Relaxed point defects in Y2Zr2O7 (Fd-3m)

Each is one defect in a periodic cell, named by the atoms that it adds and removes. Nearby atoms may have rearranged, and its site needn't be the most stable one. Unless it was free, the lattice is the bulk crystal's, which may come from another functional.

One Zr vacancy (O56Y16Zr15, charge +3, atomic moments summing to 0.9 μB), loosely relaxed in r2SCAN:
87
Lattice="0 10.4929 0 -10.4929 0 0 0 0 10.4929" pbc="T T T"
Y -7.903 2.417 0.015
Zr -0.045 5.29 0.002
Zr -5.243 10.426 0.024
Y -5.405 5.137 0.229
Y -2.499 8.031 0.195
O -6.509 9.058 0.813
O -1.414 3.999 0.855
O -3.933 6.626 1.24
O -9.244 8.475 1.2
O -4.028 3.664 1.322
O -0.974 6.601 1.317
O -9.259 1.247 1.416
O -6.149 1.225 1.405
O -2.055 1.515 1.428
O -6.911 6.491 1.382
O -3.912 9.582 1.382
O -9.343 4.418 1.464
O -1.228 9.315 1.676
O -6.637 3.869 1.832
Y -0.287 2.66 2.37
Y -5.287 8.031 2.516
Zr -5.236 2.572 2.617
Y -2.558 5.358 2.557
Zr -2.609 0.002 2.714
Zr -7.946 5.183 2.69
Zr -0.051 7.864 2.689
Y -7.894 0.3 2.993
O -3.881 1.381 3.692
O -9.244 6.566 3.668
O -1.637 7.089 3.833
O -1.164 0.981 3.896
O -1.221 3.979 3.879
O -4.095 4.084 3.924
O -9.524 9.256 3.87
O -6.543 9.333 3.935
O -6.514 1.859 4.024
O -3.529 9.197 4.037
O -8.604 3.971 4.13
O -6.557 6.454 4.073
O -4.291 6.65 4.212
O -8.97 1.223 4.806
O -5.437 6.23 4.951
Y -2.366 2.474 5.247
Y -8.007 7.993 5.174
Y -5.095 0.101 5.254
O -4.141 4.048 5.286
Y -10.328 5.142 5.305
Zr -10.479 10.467 5.293
Zr -7.68 2.762 5.496
Zr -2.732 7.813 5.481
O -1.35 9.125 6.221
O -1.304 6.49 6.472
O -6.729 1.179 6.62
O -0.937 1.24 6.617
O -3.82 1.482 6.627
O -8.952 6.516 6.579
O -3.976 9.175 6.628
O -9.221 9.431 6.589
O -9.237 3.59 6.671
O -6.563 3.919 6.703
O -1.443 3.834 6.905
O -6.655 8.842 6.924
O -3.873 6.596 7.001
Zr -2.526 5.293 7.746
Y -10.427 7.828 7.798
Zr -5.146 7.911 7.84
Zr -7.843 10.4 7.808
Y -2.561 0.057 7.892
Y -5.344 2.527 7.973
Zr -0.016 2.552 7.953
Y -7.942 5.061 8.031
O -9.185 1.2 8.771
O -3.714 4.094 8.993
O -6.361 6.707 9.075
O -6.612 0.824 9.249
O -1.366 1.759 9.245
O -1.537 6.216 9.207
O -8.675 9.113 9.191
O -1.214 9.177 9.193
O -9.606 3.828 9.327
O -4.229 8.921 9.301
O -6.634 3.785 9.446
O -3.982 1.271 9.536
O -9.208 6.488 9.477
Zr -2.756 2.696 10.413
Zr -7.808 7.735 10.455
Y -10.247 10.213 10.49

One Zr vacancy (O56Y16Zr15, charge +3, atomic moments summing to 0.9 μB), loosely relaxed in HSE06:
87
Lattice="0 10.4929 0 -10.4929 0 0 0 0 10.4929" pbc="T T T"
Y -7.899 2.406 0.006
Zr -0.039 5.285 0.006
Y -10.224 10.182 0.011
Zr -5.241 10.412 0.027
Y -5.418 5.131 0.231
Y -2.503 8.046 0.202
O -6.484 9.023 0.79
O -1.43 4.015 0.853
O -3.936 6.632 1.237
O -9.248 8.447 1.192
O -4.048 3.652 1.316
O -0.975 6.608 1.309
O -9.254 1.249 1.418
O -6.155 1.212 1.408
O -2.038 1.52 1.418
O -6.931 6.463 1.355
O -3.917 9.589 1.397
O -9.358 4.418 1.481
O -1.234 9.309 1.681
O -6.644 3.868 1.834
Y -0.316 2.663 2.346
Y -2.549 5.383 2.545
Y -5.296 8.037 2.521
Zr -5.258 2.562 2.604
Zr -2.607 0.024 2.71
Zr -7.952 5.193 2.69
Zr -0.054 7.863 2.686
Y -7.897 0.318 3.029
O -3.873 1.413 3.675
O -9.266 6.556 3.661
O -1.652 7.102 3.818
O -1.16 0.971 3.903
O -1.228 3.975 3.875
O -4.132 4.106 3.912
O -9.526 9.246 3.88
O -6.533 9.361 3.946
O -6.509 1.864 4.033
O -6.576 6.511 4.028
O -3.489 9.25 4.06
O -8.546 4.006 4.163
O -4.331 6.723 4.239
O -8.972 1.219 4.81
O -5.496 6.282 4.932
Y -5.065 0.116 5.247
O -4.11 4.037 5.228
Y -7.997 7.992 5.172
Y -2.33 2.451 5.26
Y -10.313 5.147 5.302
Zr -10.475 10.449 5.299
Zr -7.681 2.746 5.509
Zr -2.742 7.814 5.474
O -1.35 9.118 6.223
O -1.305 6.483 6.461
O -6.726 1.162 6.629
O -0.923 1.229 6.619
O -3.805 1.479 6.631
O -8.947 6.508 6.574
O -3.982 9.172 6.631
O -9.216 9.427 6.59
O -9.245 3.584 6.668
O -6.566 3.882 6.725
O -1.454 3.823 6.916
O -3.851 6.607 7.014
O -6.668 8.822 6.96
Zr -2.506 5.302 7.754
Y -10.426 7.815 7.779
Zr -5.139 7.91 7.842
Zr -7.84 10.387 7.817
Y -2.552 0.056 7.889
Y -5.355 2.503 7.986
Zr -0.019 2.552 7.959
Y -7.946 5.038 8.03
O -9.188 1.192 8.765
O -3.695 4.095 8.987
O -6.351 6.707 9.07
O -1.396 1.783 9.217
O -1.508 6.199 9.202
O -8.679 9.104 9.196
O -1.204 9.169 9.201
O -6.614 0.816 9.256
O -9.609 3.823 9.326
O -4.235 8.929 9.3
O -6.633 3.78 9.449
O -9.194 6.468 9.477
O -3.997 1.278 9.558
Zr -2.765 2.706 10.408
Zr -7.801 7.72 10.443

One Zr vacancy (O56Y16Zr15, charge +2), loosely relaxed in HSE06:
87
Lattice="0 10.4929 0 -10.4929 0 0 0 0 10.4929" pbc="T T T"
Zr -5.26 10.476 0.08
Y -2.524 8.025 0.206
Y -5.421 5.132 0.265
O -1.393 3.954 0.802
O -6.521 9.065 0.808
O -3.96 6.632 1.24
O -9.274 8.426 1.172
O -4.014 3.693 1.337
O -6.945 6.477 1.338
O -0.993 6.584 1.297
O -9.245 1.242 1.402
O -2.125 1.512 1.434
O -9.326 4.398 1.446
O -3.923 9.562 1.389
O -6.061 1.282 1.466
O -1.243 9.301 1.659
O -6.569 3.929 1.93
Y -0.337 2.647 2.324
Y -5.299 8.052 2.527
Zr -5.156 2.66 2.736
Zr -7.957 5.2 2.684
Y -2.651 5.369 2.682
Zr -0.076 7.846 2.675
Zr -2.623 10.48 2.717
Y -7.864 0.356 3.016
O -3.898 1.306 3.706
O -9.278 6.562 3.659
O -1.142 3.992 3.838
O -1.676 7.128 3.807
O -1.158 0.949 3.862
O -9.545 9.247 3.861
O -6.565 9.366 3.945
O -3.957 3.997 4.044
O -6.594 6.534 4.013
O -3.548 9.19 4.04
O -6.491 1.878 4.057
O -8.523 4.023 4.175
O -4.329 6.677 4.168
O -8.965 1.225 4.798
O -5.476 6.101 4.8
Y -2.435 2.525 5.217
Y -8.031 8.004 5.16
Y -5.09 0.093 5.259
Y -10.303 5.108 5.309
Zr -10.491 10.471 5.279
Zr -7.672 2.755 5.514
O -3.702 4.266 5.459
Zr -2.774 7.811 5.472
O -1.364 9.111 6.187
O -1.324 6.473 6.423
O -6.736 1.174 6.643
O -0.93 1.222 6.616
O -3.829 1.462 6.634
O -8.955 6.507 6.574
O -3.986 9.192 6.635
O -9.232 9.433 6.58
O -9.22 3.567 6.679
O -6.55 3.899 6.719
O -1.38 3.817 6.919
O -6.67 8.84 6.942
O -3.871 6.665 7.028
Zr -2.557 5.253 7.645
Y -10.461 7.794 7.753
Zr -7.855 10.392 7.814
Y -2.56 0.064 7.875
Zr -0.034 2.544 7.947
Zr -5.148 7.946 7.866
Y -5.333 2.526 7.974
Y -7.946 5.045 8.031
O -9.201 1.182 8.769
O -3.705 4.076 8.963
O -1.53 6.126 9.132
O -6.363 6.72 9.071
O -1.399 1.769 9.227
O -8.682 9.101 9.185
O -1.211 9.14 9.189
O -6.641 0.816 9.279
O -9.588 3.809 9.319
O -4.247 8.95 9.318
O -4.008 1.283 9.542
O -6.635 3.795 9.464
O -9.205 6.467 9.47
Zr -2.778 2.708 10.404
Zr -7.809 7.726 10.438
Y -7.951 2.425 10.457
Zr -0.07 5.282 10.481
Y -10.229 10.162 10.492

One Zr vacancy (O56Y16Zr15, charge +1, atomic moments summing to 0.9 μB), loosely relaxed in HSE06:
87
Lattice="0 10.4929 0 -10.4929 0 0 0 0 10.4929" pbc="T T T"
Y -5.113 5.139 0.034
Zr -0.013 5.206 0.046
Y -2.53 7.718 0.094
Y -0.125 10.393 0.175
O -6.543 9.275 0.799
O -1.309 3.884 1.004
O -9.208 1.322 1.208
O -6.125 1.383 1.236
O -3.925 9.537 1.192
O -1.756 1.244 1.302
O -3.984 3.502 1.259
O -6.867 6.658 1.269
O -6.552 4.014 1.411
O -0.942 6.513 1.358
O -9.19 8.745 1.386
O -3.88 6.54 1.482
O -9.304 4.431 1.634
O -1.328 9.131 1.766
Y -7.681 0.148 2.381
Y -5.298 8.066 2.36
Zr -7.736 5.295 2.547
Y -0.152 2.513 2.555
Y -2.569 5.069 2.597
Zr -2.734 10.459 2.648
Zr -0.017 7.781 2.669
Zr -5.408 2.878 2.759
O -4.062 1.263 3.484
O -6.06 6.395 3.724
O -9.097 6.512 3.671
O -6.608 1.481 3.847
O -4.039 3.921 3.791
O -6.733 9.212 3.754
O -1.398 0.93 3.878
O -7.135 3.943 3.872
O -1.541 6.812 3.947
O -1.149 3.897 4.007
O -3.708 9.023 3.993
O -9.969 9.097 4.111
O -9.304 1.565 4.312
O -6.265 6.787 4.968
Y -5.405 0.081 5.085
Y -2.791 2.617 5.095
Zr -7.757 2.648 5.247
Y -8.173 8.119 5.223
Zr -0.085 0.197 5.267
Zr -2.52 7.903 5.331
Y -0.08 5.338 5.477
O -1.654 9.463 6.184
O -9.195 3.697 6.333
O -6.865 1.271 6.426
O -3.955 1.16 6.481
O -1.001 1.527 6.549
O -6.488 3.834 6.549
O -3.886 7.091 6.523
O -9.238 9.703 6.523
O -3.561 3.99 6.639
O -1.361 6.76 6.625
O -6.178 5.228 6.661
O -9.095 6.677 6.681
O -6.482 9.047 6.743
O -1.048 4.341 7.296
Zr -2.76 5.459 7.739
Zr -7.809 0.003 7.796
Zr -10.452 2.756 7.846
Y -4.992 2.78 7.815
Y -2.475 0.261 7.93
Zr -5.204 7.806 7.882
Y -7.903 5.213 7.973
Y -10.467 7.789 8.094
O -8.972 1.489 8.444
O -4.391 9.345 8.807
O -6.712 7.019 8.946
O -6.543 0.912 9.139
O -3.988 6.631 9.12
O -1.188 1.746 9.213
O -6.438 3.921 9.213
O -3.47 4.065 9.217
O -1.342 9.205 9.249
O -8.812 9.271 9.197
O -9.423 3.924 9.314
O -1.341 6.24 9.275
O -3.856 1.376 9.472
O -9.238 6.593 9.681
Y -7.726 2.556 10.325
Zr -5.185 0.1 10.375
Zr -2.628 2.681 10.473
Zr -7.886 7.926 10.451

One Zr vacancy (O56Y16Zr15), loosely relaxed in HSE06:
87
Lattice="0 10.4929 0 -10.4929 0 0 0 0 10.4929" pbc="T T T"
Y -2.643 7.934 0.029
O -1.505 3.898 1.113
O -1.497 1.237 1.237
O -3.959 1.638 1.181
O -6.476 1.068 1.32
O -9.25 1.377 1.324
O -6.886 6.783 1.335
O -9.069 8.848 1.255
O -4.24 9.449 1.331
O -9.253 4.367 1.398
O -3.871 6.526 1.374
O -0.739 6.456 1.396
O -1.423 9.135 1.644
O -6.392 4 1.671
Zr -2.818 0.119 2.462
Zr -7.888 5.241 2.451
Zr -5.255 2.459 2.593
Y -0.213 2.518 2.576
Zr -10.488 7.941 2.563
Y -2.451 5.308 2.71
Y -5.045 7.924 2.738
Y -8.02 0.265 2.8
O -3.859 3.703 3.322
O -8.99 6.718 3.511
O -4.146 1.095 3.747
O -6.622 9.259 3.797
O -1.475 0.982 3.859
O -6.665 1.852 3.926
O -3.386 9.047 3.856
O -9.681 9.331 3.911
O -1.27 6.964 3.992
O -1.138 3.988 4.068
O -8.378 4.263 4.114
O -9.306 1.533 4.297
O -4.115 6.516 4.304
O -5.524 6.105 4.502
Y -10.212 5.376 5.049
Y -2.81 2.569 5.075
Zr -0.07 0.19 5.256
Y -8.063 8.203 5.26
Y -5.324 10.454 5.328
Zr -7.823 2.75 5.403
Zr -2.606 7.867 5.381
O -6.09 6.89 5.498
O -1.305 9.192 6.191
O -6.922 1.218 6.528
O -3.988 1.219 6.47
O -1.013 1.548 6.527
O -6.7 3.923 6.539
O -9.173 6.692 6.55
O -9.096 9.946 6.457
O -9.461 3.641 6.554
O -3.991 8.763 6.602
O -1.764 6.406 6.661
O -3.477 3.918 6.787
O -6.633 9.06 6.873
Y -2.603 0.025 7.821
Y -5.255 2.718 7.794
Y -7.964 5.113 7.946
Y -0.148 7.749 7.984
Zr -7.746 10.432 8.021
Zr -10.456 2.562 8.05
Zr -2.754 5.207 8.107
Zr -5.291 8.131 8.133
O -4.074 6.607 8.817
O -9.123 1.277 8.875
O -1.319 3.885 8.893
O -6.683 6.749 8.938
O -9.066 9.084 9.017
O -6.479 1.265 9.133
O -3.857 1.396 9.169
O -1.252 1.363 9.183
O -1.337 9.151 9.183
O -4.043 9.304 9.208
O -9.332 3.857 9.292
O -6.579 3.999 9.285
O -1.431 6.4 9.336
O -9.284 6.483 9.577
O -6.54 9.253 9.594
O -3.792 4.067 9.661
Zr -2.513 2.515 10.325
Zr -7.969 7.862 10.267
Zr -5.118 0.285 10.371
Zr -0.192 5.1 10.39
Y -5.38 5.424 10.42
Y -7.82 2.571 10.463
Y -0.008 10.433 10.481

One Zr vacancy (O56Y16Zr15, charge -3, atomic moments summing to 0.8 μB), relaxed in HSE06:
87
Lattice="0 10.4929 0 -10.4929 0 0 0 0 10.4929" pbc="T T T"
Zr -5.271 0.031 0.033
Y -5.206 5.207 0.007
Zr -0.014 5.23 0.009
Y -2.572 7.83 0.039
Y -7.827 2.665 0.075
O -1.265 3.865 0.928
O -6.61 9.213 0.9
O -6.903 6.518 1.218
O -3.922 6.55 1.242
O -9.169 1.316 1.321
O -6.16 1.347 1.349
O -1.693 1.26 1.26
O -3.963 3.56 1.255
O -9.146 4.35 1.339
O -0.936 6.558 1.313
O -9.212 8.787 1.291
O -3.928 9.567 1.289
O -1.337 9.137 1.687
O -6.523 3.958 1.759
Zr -10.489 7.858 2.631
Zr -2.626 10.491 2.609
Y -7.823 0.072 2.67
Y -10.434 2.661 2.66
Zr -5.163 2.729 2.727
Zr -7.768 5.318 2.7
Y -2.699 5.255 2.725
Y -5.233 7.788 2.703
O -3.962 1.256 3.558
O -9.23 6.523 3.558
O -1.263 0.929 3.865
O -4.004 3.865 3.865
O -1.218 3.947 3.947
O -6.644 6.5 3.865
O -9.539 9.19 3.922
O -6.549 9.271 3.93
O -6.52 1.759 3.96
O -8.691 3.956 3.96
O -3.857 6.637 4.02
O -1.249 6.946 3.993
O -3.553 9.234 3.956
O -9.144 1.335 4.352
Y -5.202 0.01 5.202
Zr -0.014 0.007 5.231
Y -7.86 7.832 5.172
Zr -2.717 7.787 5.182
Zr -7.766 2.696 5.321
Y -2.698 2.726 5.254
Y -0.006 5.263 5.264
O -1.377 9.201 6.146
O -6.904 1.21 6.519
O -3.92 1.243 6.55
O -9.226 3.556 6.528
O -6.64 3.862 6.503
O -4.016 8.747 6.5
O -0.935 1.313 6.557
O -3.853 4.02 6.635
O -9.243 6.564 6.567
O -6.462 6.559 6.563
O -1.762 6.564 6.564
O -9.258 9.586 6.591
O -1.245 3.993 6.944
O -6.647 9.069 6.959
Y -2.568 0.034 7.825
Y -5.226 2.705 7.791
Y -7.861 5.167 7.834
Zr -2.713 5.181 7.788
Zr -10.489 2.629 7.86
Y -0.037 7.849 7.852
Zr -5.226 7.889 7.892
Zr -7.883 10.473 7.859
O -4.012 6.499 8.745
O -9.213 1.288 8.79
O -1.34 1.689 9.135
O -6.638 6.954 9.083
O -6.613 0.894 9.216
O -9.539 3.918 9.193
O -3.557 3.954 9.231
O -1.372 6.143 9.199
O -8.841 9.183 9.187
O -4.355 9.164 9.165
O -1.314 9.182 9.184
O -6.551 3.925 9.275
O -3.932 1.29 9.571
O -9.253 6.587 9.589
Zr -2.628 2.609 10.491
Zr -7.881 7.857 10.477
Y -10.463 10.479 10.482

One Zr vacancy (O56Y16Zr15, charge -4), loosely relaxed in HSE06:
87
Lattice="0 10.4929 0 -10.4929 0 0 0 0 10.4929" pbc="T T T"
Y -7.831 2.659 0.042
Zr 0 5.246 0
Zr -7.869 7.865 0
Y -0.001 10.491 0.003
O -1.28 3.901 0.921
O -6.588 9.211 0.923
O -3.943 6.552 1.229
O -9.176 1.32 1.315
O -6.137 1.332 1.333
O -1.695 1.303 1.303
O -3.962 3.563 1.257
O -9.16 4.348 1.339
O -6.934 6.528 1.259
O -0.923 6.589 1.282
O -9.186 8.803 1.308
O -3.901 9.564 1.279
O -1.301 9.19 1.694
O -6.536 3.956 1.755
Zr 0.001 7.866 2.627
Zr -2.626 10.49 2.625
Y -7.837 0.049 2.658
Y -10.436 2.661 2.666
Zr -5.175 2.71 2.706
Y -2.715 5.246 2.703
Zr -7.781 5.315 2.711
Y -5.245 7.78 2.709
O -3.959 1.262 3.565
O -9.233 6.528 3.564
O -4.012 3.853 3.849
O -1.279 0.922 3.902
O -1.241 3.939 3.937
O -6.639 6.48 3.852
O -9.564 9.21 3.906
O -6.557 9.254 3.936
O -6.532 1.752 3.956
O -8.74 3.958 3.961
O -3.852 6.638 4.006
O -1.256 6.933 3.967
O -3.566 9.234 3.963
O -9.157 1.335 4.349
Y -2.715 2.701 5.234
Y -0.004 5.244 5.247
Y -7.785 7.778 5.243
Zr -2.713 7.78 5.172
Y -5.25 10.485 5.249
Zr 0 10.491 5.247
Zr -7.778 2.708 5.317
O -1.342 9.16 6.145
O -6.938 1.25 6.524
O -9.226 3.562 6.532
O -6.633 3.845 6.483
O -1.759 6.534 6.533
O -3.965 8.735 6.53
O -3.94 1.23 6.55
O -0.919 1.281 6.59
O -3.845 4.004 6.634
O -9.26 6.55 6.554
O -6.486 6.634 6.639
O -9.218 9.563 6.595
O -1.248 3.97 6.938
O -6.531 9.23 6.935
Y -5.234 2.708 7.785
Y -7.786 5.234 7.779
Zr -2.71 5.171 7.779
Zr -5.322 7.774 7.779
Y -0.046 7.834 7.837
Y -2.663 10.435 7.829
Zr -10.49 2.626 7.867
Zr -7.868 10.491 7.867
O -3.963 6.527 8.739
O -9.184 1.306 8.809
O -6.587 0.922 9.209
O -1.298 1.693 9.191
O -9.56 3.904 9.213
O -3.568 3.957 9.228
O -1.34 6.142 9.159
O -6.53 6.932 9.236
O -8.805 9.19 9.192
O -4.343 9.15 9.155
O -1.317 9.175 9.176
O -6.552 3.935 9.251
O -3.899 1.275 9.565
O -9.218 6.594 9.567
Y -2.661 7.829 10.44
Zr -2.626 2.623 10.49
Y -5.25 5.243 10.489
Zr -5.243 10.489 10.49

One Zr vacancy (O56Y16Zr15, charge -2), loosely relaxed in HSE06:
87
Lattice="0 10.4929 0 -10.4929 0 0 0 0 10.4929" pbc="T T T"
Zr -5.441 0.046 0.113
Zr -10.465 5.08 0.074
Y -5.232 5.254 0.097
Y -2.452 7.515 0.082
Y -0.241 10.313 0.17
Y -7.767 2.739 0.262
O -1.149 3.611 0.873
O -6.971 9.397 0.887
O -9.504 8.464 1.03
O -1.97 1.042 1.115
O -3.927 3.5 1.21
O -6.937 6.594 1.165
O -9.261 1.263 1.26
O -6.235 1.456 1.417
O -9.075 4.324 1.417
O -0.939 6.359 1.424
O -3.91 6.513 1.401
O -4.219 9.625 1.468
O -1.481 9.026 1.725
O -6.426 4.079 1.841
Y -7.76 0.256 2.721
Y -10.301 2.728 2.703
Zr -0.049 7.846 2.663
Zr -2.715 10.436 2.656
Zr -5.152 2.773 2.815
Zr -7.696 5.373 2.793
Y -5.125 7.835 2.818
Y -2.661 5.297 2.852
O -3.988 1.239 3.624
O -9.211 6.577 3.559
O -1.271 0.94 3.83
O -9.538 9.282 3.785
O -3.94 3.848 3.947
O -6.6 6.561 3.945
O -6.501 9.387 3.912
O -6.591 1.966 4.019
O -1.126 3.964 3.956
O -8.593 4.009 4.056
O -3.781 6.672 4.057
O -1.25 6.968 4.086
O -3.506 9.193 4.1
O -9.162 1.395 4.224
Y -7.952 7.99 5.02
Y -2.555 2.521 5.083
Y -10.393 5.388 5.219
Zr -10.396 0.118 5.307
Y -5.09 10.483 5.302
Zr -2.704 7.74 5.378
Zr -7.9 2.625 5.524
O -1.244 9.203 6.145
O -1.146 1.316 6.447
O -9.14 9.372 6.406
O -6.601 1.108 6.5
O -9.425 3.88 6.529
O -8.985 6.62 6.517
O -3.884 1.466 6.578
O -4.065 6.557 6.608
O -6.787 3.741 6.729
O -4.482 5.167 6.666
O -1.416 6.556 6.704
O -3.866 9.03 6.739
O -6.603 8.888 6.777
O -1.634 3.838 6.922
O -9.128 1.362 6.958
Zr -7.781 10.388 7.648
Zr -0.134 2.674 7.676
Y -10.39 7.963 7.711
Y -2.531 0.065 7.764
Zr -2.747 5.342 7.858
Zr -5.218 7.799 7.913
Y -5.402 2.512 7.994
Y -8.042 5.087 7.992
O -6.754 6.846 8.85
O -3.595 3.789 8.977
O -1.139 1.546 9.125
O -8.87 9.325 9.066
O -6.881 1.071 9.207
O -9.519 3.657 9.226
O -3.965 6.594 9.159
O -1.416 9.04 9.19
O -4.991 9.139 9.257
O -6.569 3.952 9.427
O -1.477 5.825 9.382
O -4.018 1.189 9.543
O -9.309 6.474 9.506
Zr -2.658 2.563 10.41
Zr -7.932 7.875 10.38

One Zr vacancy (O56Y16Zr15, charge +4, atomic moments summing to 1.7 μB), loosely relaxed in HSE06:
87
Lattice="0 10.4929 0 -10.4929 0 0 0 0 10.4929" pbc="T T T"
Zr -0.078 5.229 0.046
Zr -7.896 7.915 0.006
Y -2.526 7.762 0.127
Y -0.116 10.437 0.158
O -6.541 9.265 0.792
O -1.364 3.917 0.987
O -9.205 1.315 1.229
O -6.154 1.375 1.244
O -4.029 3.514 1.238
O -3.923 9.53 1.186
O -1.783 1.264 1.289
O -6.61 4.01 1.357
O -0.928 6.541 1.366
O -9.202 8.746 1.369
O -3.912 6.54 1.481
O -6.926 6.701 1.487
O -9.354 4.346 1.598
O -1.332 9.147 1.796
Y -5.269 8.113 2.32
Y -7.751 0.076 2.421
Y -0.184 2.509 2.523
Zr -7.863 5.217 2.506
Y -2.594 5.068 2.577
Zr -2.732 10.476 2.632
Zr -5.437 2.863 2.73
Zr -0.017 7.819 2.686
O -4.077 1.281 3.478
O -9.106 6.486 3.699
O -6.649 1.467 3.849
O -4.071 3.917 3.813
O -6.685 9.124 3.782
O -1.408 0.921 3.887
O -7.101 3.989 3.881
O -1.164 3.904 3.98
O -1.517 6.86 3.974
O -3.711 9.048 4.011
O -9.786 9.193 4.029
O -5.011 6.379 4.202
O -9.333 1.62 4.338
O -6.154 6.4 4.635
Y -2.745 2.56 5.037
Y -5.386 0.096 5.068
Zr -7.806 2.631 5.208
Y -8.167 8.148 5.233
Zr -0.082 0.177 5.256
Zr -2.545 7.91 5.339
Y -0.114 5.346 5.454
O -1.601 9.424 6.178
O -9.125 3.744 6.416
O -6.245 3.971 6.362
O -3.939 1.164 6.482
O -6.855 1.377 6.47
O -0.976 1.492 6.538
O -9.25 9.672 6.545
O -3.636 4.038 6.553
O -6.275 5.258 6.584
O -1.378 6.75 6.646
O -3.925 7.091 6.573
O -9.092 6.692 6.678
O -6.491 9.027 6.738
O -1.264 4.208 7.166
Zr -7.826 0.021 7.815
Zr -10.485 2.74 7.839
Zr -2.739 5.582 7.812
Y -2.468 0.247 7.939
Y -5.084 2.58 7.894
Zr -5.219 7.849 7.953
Y -10.441 7.9 8.026
Y -8.075 5.281 8.11
O -9.032 1.449 8.492
O -4.384 9.372 8.827
O -6.668 6.943 9.041
O -6.508 0.957 9.102
O -6.517 3.906 9.08
O -3.512 4.045 9.128
O -1.215 1.755 9.204
O -3.974 6.657 9.156
O -8.753 9.248 9.191
O -9.517 3.954 9.281
O -1.363 6.224 9.252
O -1.329 9.213 9.251
O -3.874 1.375 9.469
O -9.238 6.582 9.676
Y -7.757 2.551 10.349
Zr -5.204 0.117 10.411
Zr -2.654 2.7 10.449
Y -5.142 5.135 10.474

One Zr vacancy (O56Y16Zr15, charge -1, atomic moments summing to 2.5 μB), loosely relaxed in HSE06:
87
Lattice="0 10.4929 0 -10.4929 0 0 0 0 10.4929" pbc="T T T"
Zr -5.271 0.038 0.04
Y -0.003 0 0
Y -7.848 2.645 0.048
Zr -10.454 5.218 0.039
Y -5.25 5.241 0.016
Y -2.601 7.894 0.062
O -1.292 3.905 0.932
O -6.583 9.197 0.934
O -3.96 3.585 1.232
O -6.907 6.529 1.231
O -9.181 1.311 1.312
O -1.714 1.295 1.296
O -3.925 6.566 1.252
O -0.918 6.577 1.269
O -9.191 8.78 1.301
O -3.911 9.571 1.269
O -6.157 1.349 1.355
O -9.138 4.334 1.352
O -1.314 9.175 1.655
O -6.505 3.984 1.795
Y -7.846 0.042 2.642
Y -2.654 5.173 2.618
Y -5.317 7.835 2.621
Zr -0.013 7.861 2.615
Zr -2.628 10.477 2.615
Y -10.438 2.647 2.651
Zr -5.169 2.72 2.721
Zr -7.769 5.321 2.722
O -3.959 1.23 3.585
O -9.262 6.528 3.584
O -1.289 0.931 3.905
O -3.979 3.863 3.864
O -1.204 3.929 3.929
O -6.628 6.511 3.865
O -1.385 6.957 3.891
O -3.538 9.104 3.889
O -9.559 9.197 3.908
O -6.562 9.287 3.929
O -6.503 1.796 3.989
O -8.697 3.982 3.984
O -3.92 6.568 4.027
O -9.139 1.351 4.336
Zr -10.453 0.036 5.22
Y -5.249 0.018 5.241
Y -2.653 2.618 5.174
Y -10.477 5.244 5.242
Y -7.872 7.837 5.174
Zr -7.771 2.719 5.324
Zr -2.605 7.886 5.275
O -1.323 9.17 6.133
O -6.908 1.229 6.533
O -9.263 3.585 6.53
O -6.627 3.864 6.512
O -1.731 6.508 6.509
O -3.981 8.762 6.511
O -3.924 1.253 6.567
O -0.918 1.268 6.578
O -3.921 4.025 6.571
O -9.239 6.567 6.568
O -6.465 6.57 6.571
O -9.223 9.572 6.58
O -1.389 3.887 6.953
O -6.603 9.103 6.953
Y -5.318 2.618 7.838
Y -7.873 5.174 7.838
Y -2.598 0.061 7.891
Zr -0.014 2.614 7.862
Zr -2.604 5.275 7.888
Y -10.429 7.892 7.896
Zr -5.216 7.887 7.887
Zr -7.877 10.476 7.864
O -9.194 1.297 8.78
O -3.981 6.51 8.76
O -3.538 3.891 9.107
O -6.601 6.955 9.107
O -6.587 0.93 9.202
O -1.316 1.655 9.176
O -9.56 3.905 9.199
O -1.319 6.13 9.168
O -8.837 9.175 9.178
O -4.361 9.169 9.171
O -1.315 9.178 9.179
O -6.564 3.927 9.288
O -3.915 1.27 9.575
O -9.221 6.577 9.576
Zr -2.629 2.614 10.478
Zr -7.876 7.861 10.479
